Relaxed surfaces of PdGeSb (P21/c)

Miller indices refer to the conventional cell with roughly a = 6.6 Å, b = 6.5 Å, c = 6.6 Å, beta = 119.5°. A slab's termination, or an adsorbate's site, needn't be the most stable one. Unless it was free, the lattice is the bulk crystal's, which may come from another functional.

A (001) slab with H added as an adsorbate (8 Ge, 1 H, 8 Pd and 8 Sb atoms), relaxed in RPBE with the first 15 atoms held:
25
Lattice="6.5975 0 0 0 6.7197 0 0 0 24.1446" pbc="T T F"
Sb 4.147 5.271 5.911
Ge 5.508 1.976 6.226
Pd 6.583 4.219 6.484
Pd 3.275 0.976 6.67
Ge 2.37 3.368 6.868
Sb 0.735 0.021 6.956
Ge 4.23 6.648 8.773
Sb 5.784 3.394 8.9
Pd 3.273 2.372 9.153
Pd 6.557 5.907 9.558
Ge 0.984 1.5 9.757
Sb 2.467 4.864 9.951
Sb 4.131 1.856 11.694
Ge 5.614 5.22 11.888
Pd 0.04 0.812 12.087
Pd 3.321 4.352 12.499
Ge 2.35 0.036 12.801
Sb 0.825 3.296 12.812
Sb 5.782 0.187 14.682
Ge 4.182 3.53 14.821
Pd 3.239 5.917 14.969
Pd 6.576 2.741 15.23
Sb 2.398 1.625 15.721
Ge 0.945 5.089 15.733
H 0.634 5.291 17.274

A (001) slab with H added as an adsorbate (8 Ge, 1 H, 8 Pd and 8 Sb atoms), relaxed in RPBE with the first 15 atoms held:
25
Lattice="6.5975 0 0 0 6.7197 0 0 0 24.1446" pbc="T T F"
Sb 4.147 5.271 5.911
Ge 5.508 1.976 6.226
Pd 6.583 4.219 6.484
Pd 3.275 0.976 6.67
Ge 2.37 3.368 6.868
Sb 0.735 0.021 6.956
Ge 4.23 6.648 8.773
Sb 5.784 3.394 8.9
Pd 3.273 2.372 9.153
Pd 6.557 5.907 9.558
Ge 0.984 1.5 9.757
Sb 2.467 4.864 9.951
Sb 4.131 1.856 11.694
Ge 5.614 5.22 11.888
Pd 0.04 0.812 12.087
Pd 3.348 4.35 12.523
Ge 2.358 0.041 12.788
Sb 0.854 3.317 12.757
Sb 5.727 0.218 14.652
Ge 4.183 3.433 14.89
Pd 3.212 5.919 14.997
Pd 0.005 2.677 15.211
Ge 0.916 4.983 15.337
Sb 2.361 1.616 15.885
H 3.858 4.744 16.121

A (001) slab with CO added as an adsorbate (1 C, 8 Ge, 1 O, 8 Pd and 8 Sb atoms), relaxed in RPBE with the first 15 atoms held:
26
Lattice="6.5975 0 0 0 6.7197 0 0 0 24.1446" pbc="T T F"
Sb 4.147 5.271 5.911
Ge 5.508 1.976 6.226
Pd 6.583 4.219 6.484
Pd 3.275 0.976 6.67
Ge 2.37 3.368 6.868
Sb 0.735 0.021 6.956
Ge 4.23 6.648 8.773
Sb 5.784 3.394 8.9
Pd 3.273 2.372 9.153
Pd 6.557 5.907 9.558
Ge 0.984 1.5 9.757
Sb 2.467 4.864 9.951
Sb 4.131 1.856 11.694
Ge 5.614 5.22 11.888
Pd 0.04 0.812 12.087
Pd 3.316 4.343 12.506
Ge 2.351 0.06 12.799
Sb 0.79 3.305 12.945
Sb 5.852 0.155 14.654
Ge 4.197 3.501 14.788
Pd 3.343 5.91 14.94
Ge 1.102 5.002 15.41
Pd 0.006 2.694 15.504
Sb 2.552 1.572 15.839
C 6.113 2.62 17.415
O 5.88 2.583 18.543

A (001) slab with CO added as an adsorbate (1 C, 8 Ge, 1 O, 8 Pd and 8 Sb atoms), relaxed in RPBE with the first 15 atoms held:
26
Lattice="6.5975 0 0 0 6.7197 0 0 0 24.1446" pbc="T T F"
Sb 4.147 5.271 5.911
Ge 5.508 1.976 6.226
Pd 6.583 4.219 6.484
Pd 3.275 0.976 6.67
Ge 2.37 3.368 6.868
Sb 0.735 0.021 6.956
Ge 4.23 6.648 8.773
Sb 5.784 3.394 8.9
Pd 3.273 2.372 9.153
Pd 6.557 5.907 9.558
Ge 0.984 1.5 9.757
Sb 2.467 4.864 9.951
Sb 4.131 1.856 11.694
Ge 5.614 5.22 11.888
Pd 0.04 0.812 12.087
Pd 3.33 4.363 12.518
Ge 2.36 0.049 12.791
Sb 0.832 3.296 12.777
Sb 5.809 0.295 14.696
Ge 4.247 3.635 14.863
Pd 3.302 6.017 14.986
Pd 0.011 2.808 15.281
Ge 1.038 5.115 15.587
Sb 2.444 1.712 15.76
C 0.58 5.77 17.539
O 0.348 5.884 18.662

A (001) slab (8 Ge, 8 Pd and 8 Sb atoms), relaxed in RPBE with the first 15 atoms held:
24
Lattice="6.5975 0 0 0 6.7197 0 0 0 24.1446" pbc="T T F"
Sb 4.147 5.271 5.911
Ge 5.508 1.976 6.226
Pd 6.583 4.219 6.484
Pd 3.275 0.976 6.67
Ge 2.37 3.368 6.868
Sb 0.735 0.021 6.956
Ge 4.23 6.648 8.773
Sb 5.784 3.394 8.9
Pd 3.273 2.372 9.153
Pd 6.557 5.907 9.558
Ge 0.984 1.5 9.757
Sb 2.467 4.864 9.951
Sb 4.131 1.856 11.694
Ge 5.614 5.22 11.888
Pd 0.04 0.812 12.087
Pd 3.322 4.347 12.491
Sb 0.813 3.32 12.763
Ge 2.364 0.067 12.863
Sb 5.851 0.003 14.689
Ge 4.221 3.356 14.775
Pd 3.31 5.76 14.97
Pd 0.011 2.517 15.183
Ge 1.076 4.768 15.414
Sb 2.445 1.461 15.751
